Relaxed structures: P21/m ZrSe3(001) on P-4m2 AlInP2(001) [zincblende (100)]

3 cells of ZrSe3(001) on 4 of AlInP2(001), with [100] along [110]; the film is strained by +4.4% and +0.3% in the plane and −0.5% along its normal. The learned potential PET-MAD placed the film on the substrate, for up to three pairs of terminations. DFT then relaxed up to 6 Å on each side of the interface, with the rest of the substrate held and the rest of the film rigid, and the same atoms of each slab alone.

The strained slab of P21/m ZrSe3(001) alone (54 Se and 18 Zr atoms), relaxed in r2SCAN+rVV10:
72
Lattice="3.9996 3.9996 0 -7.9992 7.9992 0 0 0 38.4" pbc="T T F"
Se 1.884 2.376 6.725
Se 3.546 4.037 6.728
Se -0.782 5.043 6.724
Se 0.88 6.703 6.728
Se -3.449 7.709 6.725
Se -1.786 9.37 6.729
Zr 1.381 4.539 8.354
Zr -1.285 7.205 8.354
Zr -3.952 9.872 8.354
Se -0.622 2.536 9.259
Se -3.288 5.202 9.259
Se -5.955 7.869 9.259
Se 2.714 3.205 10.326
Se 0.048 5.872 10.327
Se -2.619 8.538 10.327
Zr 0.709 1.2 11.23
Zr -1.958 3.867 11.23
Zr -4.624 6.533 11.23
Se 0.185 3.418 12.837
Se -2.481 6.084 12.837
Se -5.147 8.751 12.837
Se -1.405 1.685 12.895
Se -4.071 4.352 12.895
Se -6.737 7.018 12.895
Se 0.999 1.41 16.146
Se 2.58 3.149 16.087
Se -1.668 4.076 16.146
Se -0.087 5.815 16.087
Se -4.334 6.743 16.146
Se -2.753 8.482 16.087
Zr 0.477 3.628 17.755
Zr -2.19 6.295 17.755
Zr -4.856 8.961 17.755
Se -1.533 1.624 18.671
Se -4.199 4.29 18.671
Se -6.866 6.957 18.671
Se 1.809 2.297 19.722
Se -0.858 4.963 19.722
Se -3.524 7.629 19.722
Zr -0.202 0.289 20.643
Zr -2.869 2.956 20.643
Zr -5.535 5.622 20.643
Se -0.726 2.507 22.25
Se -3.392 5.173 22.25
Se -6.058 7.84 22.25
Se 1.684 4.774 22.308
Se -0.982 7.44 22.308
Se -3.649 10.107 22.308
Se 1.669 2.238 25.499
Se -0.998 4.904 25.499
Se -3.664 7.571 25.499
Se 0.088 0.499 25.558
Se -2.579 3.165 25.558
Se -5.245 5.832 25.558
Zr -0.434 2.718 27.167
Zr -3.101 5.384 27.167
Zr -5.767 8.05 27.167
Se 1.559 4.714 28.091
Se -1.108 7.381 28.091
Se -3.774 10.047 28.091
Se 0.896 1.385 29.128
Se -1.77 4.051 29.128
Se -4.437 6.717 29.128
Zr 2.882 3.374 30.06
Zr 0.215 6.04 30.06
Zr -2.451 8.707 30.06
Se 0.733 3.879 31.702
Se 2.377 5.547 31.679
Se -1.933 6.546 31.702
Se -0.289 8.213 31.679
Se -4.599 9.212 31.702
Se -2.956 10.879 31.679
